Relaxed structures: R3c LiTaO3(11-20) on Pm-3m LaAlO3(110)

1 cell of LiTaO3(11-20) on 2 of LaAlO3(110), with [1-10-1] along [1-10]; the film is strained by +4.4% and −5.0% in the plane and +1.0% along its normal. The learned potential PET-MAD placed the film on the substrate, for up to three pairs of terminations. DFT then relaxed up to 6 Å on each side of the interface, with the rest of the substrate held and the rest of the film rigid, and the same atoms of each slab alone.

The interface (14 Al, 14 La, 16 Li, 90 O and 16 Ta atoms), relaxed in r2SCAN+rVV10:
150
Lattice="0 5.3384 0 -7.5497 0 0 0 0 51.84" pbc="T T F"
O -5.662 4.324 6.535
O -1.887 4.324 6.535
O -7.549 2.528 7.435
O -3.774 2.528 7.435
La -3.774 5.275 7.499
La 0.001 5.275 7.499
Al -5.661 2.824 7.608
Al -1.886 2.824 7.608
O -5.661 1.278 8.743
O -1.886 1.278 8.743
O -5.662 3.895 9.06
O -1.887 3.895 9.06
Al -5.661 0.003 10.218
O -3.775 0.019 10.219
Al -1.887 0.003 10.218
O 0 0.019 10.219
La -3.777 2.647 10.244
La -0.002 2.647 10.244
O -5.662 1.38 11.512
O -1.887 1.38 11.512
O -5.66 4.064 11.627
O -1.885 4.064 11.627
La -3.775 0 12.895
La 0 0 12.895
Al -5.662 2.669 12.895
O -3.775 2.669 12.895
Al -1.887 2.669 12.895
O 0 2.669 12.895
O -5.662 1.335 14.229
O -1.887 1.335 14.229
O -5.662 4.004 14.229
O -1.887 4.004 14.229
Al -5.662 0 15.564
O -3.775 0 15.564
Al -1.887 0 15.564
O 0 0 15.564
La -3.775 2.669 15.564
La 0 2.669 15.564
O -5.662 1.335 16.898
O -1.887 1.335 16.898
O -5.662 4.004 16.898
O -1.887 4.004 16.898
La -3.775 0 18.233
La 0 0 18.233
Al -5.662 2.669 18.233
O -3.775 2.669 18.233
Al -1.887 2.669 18.233
O 0 2.669 18.233
O -5.631 1.302 19.541
O -1.932 4.033 19.545
O -1.91 1.365 19.61
O -5.624 3.971 19.613
O -7.548 5.316 20.795
Al -5.684 0.013 20.902
La -3.776 2.668 20.902
La 0 2.671 20.922
Al -1.863 5.326 20.903
O -3.773 0.016 20.987
O -5.812 1.396 22.199
O -1.776 3.951 22.212
O -1.755 1.273 22.329
O -5.751 4.071 22.34
O -3.774 2.612 23.32
La -7.543 0.004 23.499
La -3.774 5.334 23.489
Al -5.632 2.662 23.675
Al -1.906 2.668 23.666
O 0.001 2.698 23.864
O -5.43 1.191 24.822
O -2.237 4.081 24.847
O -2.136 1.388 25.093
O -5.341 3.887 25.106
O -7.546 5.181 25.851
Li -3.578 2.819 25.97
Li -7.415 2.865 26.085
Ta -5.645 0.027 26.396
Ta -1.87 5.301 26.399
O -3.773 5.289 26.909
O -1.431 3.572 27.309
O -6.248 1.62 27.371
O -1.513 0.906 28.033
O -6.106 4.295 27.972
O -3.773 2.559 28.251
Li -7.29 0.353 28.946
Ta -5.549 2.685 28.903
Li -3.509 0.328 28.99
Ta -1.785 2.684 28.961
O 0 2.564 29.583
O -5.255 0.936 29.868
O -2.435 4.207 29.964
O -2.427 1.537 30.5
O -5.266 3.593 30.587
O -0.007 5.23 30.88
Ta -5.584 0.012 31.53
Ta -1.809 0.011 31.511
Li -7.277 2.989 31.533
Li -3.5 2.983 31.508
O -3.782 5.233 32.158
O -1.482 3.577 32.439
O -6.187 1.537 32.543
O -6.186 4.204 33.076
O -1.481 0.909 33.179
O -3.782 2.561 33.463
Li -7.275 0.314 34.091
Li -3.502 0.32 34.116
Ta -5.584 2.68 34.094
Ta -1.809 2.681 34.113
O -0.007 2.564 34.741
O -5.257 0.907 35.022
O -2.413 4.206 35.126
O -2.412 1.535 35.658
O -5.256 3.579 35.762
O -0.007 5.23 36.046
Ta -5.584 0.012 36.695
Ta -1.809 0.011 36.677
Li -7.277 2.989 36.698
Li -3.5 2.983 36.673
O -3.782 5.233 37.323
O -1.482 3.577 37.605
O -6.187 1.537 37.708
O -6.186 4.204 38.241
O -1.481 0.909 38.345
O -3.782 2.561 38.628
Li -7.275 0.314 39.256
Li -3.502 0.32 39.281
Ta -5.584 2.68 39.26
Ta -1.809 2.681 39.278
O -0.007 2.564 39.906
O -5.308 0.925 40.211
O -2.381 4.211 40.303
O -2.444 1.565 40.835
O -5.201 3.605 40.906
O -0.022 5.18 41.29
Li -3.423 3.094 41.64
Li -7.396 3.045 41.822
Ta -1.81 0.136 41.929
Ta -5.578 5.26 41.895
O -3.78 5.288 42.532
O -6.186 1.639 42.75
O -1.683 3.6 42.768
O -6.121 4.207 43.425
O -1.431 1.019 43.533
Ta -5.848 2.353 44.425
O -3.863 2.351 44.458
Ta -1.934 2.938 44.486
Li -3.803 0.249 44.622
Li -7.373 5.059 44.745
O -0.086 2.934 45.123
O -2.395 4.452 45.323
O -5.89 0.804 45.353

The strained slab of R3c LiTaO3(11-20) alone (16 Li, 48 O and 16 Ta atoms), relaxed in r2SCAN+rVV10:
80
Lattice="0 5.3384 0 -7.5497 0 0 0 0 33.6" pbc="T T F"
O -2.36 1.789 6.871
O -5.876 3.454 6.854
O -0.079 0.242 7.065
Li -7.369 2.369 7.41
Li -3.792 2.906 7.557
Ta -1.927 0.27 7.709
O -3.856 5.027 7.718
Ta -5.841 5.012 7.767
O -1.438 3.705 8.675
O -6.133 1.516 8.782
O -1.671 0.937 9.424
O -6.159 4.298 9.445
O -3.78 2.607 9.663
Ta -5.575 2.586 10.305
Ta -1.807 2.803 10.273
Li -7.383 0.365 10.361
Li -3.424 0.425 10.563
O -0.02 2.514 10.909
O -5.2 0.93 11.294
O -2.453 4.232 11.365
O -2.379 1.54 11.895
O -5.311 3.586 11.988
O -0.006 5.225 12.291
Ta -5.583 0.007 12.941
Ta -1.808 0.006 12.923
Li -7.276 2.984 12.944
Li -3.499 2.979 12.919
O -3.781 5.228 13.569
O -1.482 3.572 13.851
O -6.186 1.532 13.954
O -6.186 4.199 14.487
O -1.48 0.905 14.591
O -3.781 2.556 14.874
Li -7.274 0.309 15.502
Li -3.502 0.315 15.527
Ta -5.583 2.675 15.505
Ta -1.808 2.676 15.524
O -0.006 2.559 16.152
O -5.256 0.903 16.433
O -2.412 4.201 16.537
O -2.411 1.53 17.07
O -5.255 3.574 17.173
O -0.006 5.225 17.457
Ta -5.583 0.007 18.107
Ta -1.808 0.006 18.088
Li -7.276 2.984 18.11
Li -3.499 2.979 18.085
O -3.781 5.228 18.735
O -1.482 3.572 19.016
O -6.186 1.532 19.12
O -6.186 4.199 19.653
O -1.48 0.905 19.756
O -3.781 2.556 20.04
Li -7.274 0.309 20.668
Li -3.502 0.315 20.692
Ta -5.583 2.675 20.671
Ta -1.808 2.676 20.69
O -0.006 2.559 21.317
O -5.307 0.92 21.622
O -2.38 4.207 21.715
O -2.443 1.56 22.247
O -5.2 3.6 22.317
O -0.021 5.175 22.702
Li -3.422 3.089 23.051
Li -7.395 3.04 23.234
Ta -1.809 0.131 23.34
Ta -5.577 5.255 23.306
O -3.779 5.283 23.944
O -6.185 1.634 24.162
O -1.682 3.595 24.179
O -6.12 4.202 24.837
O -1.43 1.014 24.945
Ta -5.847 2.348 25.837
O -3.862 2.346 25.869
Ta -1.933 2.933 25.898
Li -3.802 0.244 26.033
Li -7.372 5.054 26.157
O -0.085 2.929 26.535
O -2.394 4.447 26.735
O -5.889 0.8 26.765

The strained slab of R3c LiTaO3(11-20) alone (16 Li, 48 O and 16 Ta atoms), relaxed in r2SCAN+rVV10:
80
Lattice="0 5.3384 0 -7.5497 0 0 0 0 33.6" pbc="T T F"
O -5.22 1.796 6.697
O -2.03 1.674 6.796
O -7.431 5.072 7.015
Li -3.603 2.765 7.385
Ta -5.667 0.319 7.605
O -3.724 4.918 7.587
Ta -1.807 0.147 7.678
Li -7.298 3.108 7.806
O -1.413 3.612 8.678
O -6.365 1.397 8.978
O -5.924 4.126 9.114
O -1.601 0.871 9.386
O -3.764 2.425 9.648
Li -7.295 0.282 10.32
Ta -5.549 2.703 10.295
Ta -1.806 2.743 10.29
Li -3.457 0.44 10.538
O -0.009 2.618 10.928
O -5.219 0.92 11.296
O -2.459 4.214 11.339
O -2.375 1.536 11.885
O -5.268 3.585 11.964
O -0.001 5.232 12.275
Ta -5.578 0.014 12.925
Ta -1.802 0.013 12.906
Li -7.271 2.991 12.928
Li -3.494 2.986 12.903
O -3.776 5.235 13.553
O -1.476 3.579 13.834
O -6.181 1.539 13.938
O -6.18 4.206 14.471
O -1.474 0.911 14.574
O -3.775 2.563 14.858
Li -7.269 0.316 15.486
Li -3.496 0.322 15.511
Ta -5.577 2.682 15.489
Ta -1.803 2.683 15.508
O -0.001 2.566 16.136
O -5.251 0.909 16.417
O -2.406 4.208 16.521
O -2.405 1.537 17.053
O -5.249 3.581 17.157
O -0.001 5.232 17.441
Ta -5.578 0.014 18.09
Ta -1.802 0.013 18.072
Li -7.271 2.991 18.093
Li -3.494 2.986 18.068
O -3.776 5.235 18.718
O -1.476 3.579 19
O -6.181 1.539 19.103
O -6.18 4.206 19.636
O -1.474 0.911 19.74
O -3.775 2.563 20.023
Li -7.269 0.316 20.651
Li -3.496 0.322 20.676
Ta -5.577 2.682 20.655
Ta -1.803 2.683 20.673
O -0.001 2.566 21.301
O -5.257 0.905 21.597
O -2.384 4.206 21.687
O -2.467 1.539 22.234
O -5.249 3.595 22.289
O -0.005 5.313 22.642
Li -3.478 3.103 23.052
Ta -5.55 0.061 23.285
Ta -1.801 0.069 23.267
Li -7.193 2.934 23.258
O -3.77 5.082 23.942
O -1.597 3.522 24.159
O -5.853 1.583 24.345
O -6.398 4.148 24.649
O -1.412 0.924 24.89
Li -7.494 0.252 25.949
Ta -1.784 2.8 25.864
Ta -5.657 2.979 25.947
O -3.682 2.244 25.985
Li -3.564 0.089 26.132
O -7.402 2.356 26.536
O -1.898 4.353 26.749
O -5.161 4.427 26.883
